Relaxed surfaces of MgSe2In2Te2 (P-3m1)

Miller indices refer to the conventional cell with roughly a = 4.1 Å, c = 14.1 Å. A slab's termination, or an adsorbate's site, needn't be the most stable one. Unless it was free, the lattice is the bulk crystal's, which may come from another functional.

A (0001) slab (2 In, 1 Mg, 2 Se and 2 Te atoms), relaxed in r2SCAN+rVV10:
7
Lattice="4.1925 0 0 -2.0962 3.6308 0 0 0 24.6342" pbc="T T F"
Te 0 2.421 7.088
In 2.096 1.21 8.506
Se 2.096 1.21 11.007
Mg 0 0 12.317
Se 0 2.421 13.627
In 0 2.421 16.128
Te 2.096 1.21 17.546

A (0001) slab (4 In, 2 Mg, 4 Se and 4 Te atoms), relaxed in r2SCAN+rVV10 with the first 8 atoms held:
14
Lattice="4.1925 0 0 -2.0962 3.6308 0 0 0 38.0898" pbc="T T F"
Mg 0 0 12.317
Se 0 2.421 13.592
In 0 2.421 16.075
Te 2.096 1.21 17.464
Te 0 2.421 20.626
In 2.096 1.21 22.015
Se 2.096 1.21 24.498
Mg 0 0 25.773
Te 0 2.421 7.076
In 2.096 1.21 8.494
Se 2.096 1.21 10.995
Se 0 2.421 27.095
In 0 2.421 29.596
Te 2.096 1.21 31.014
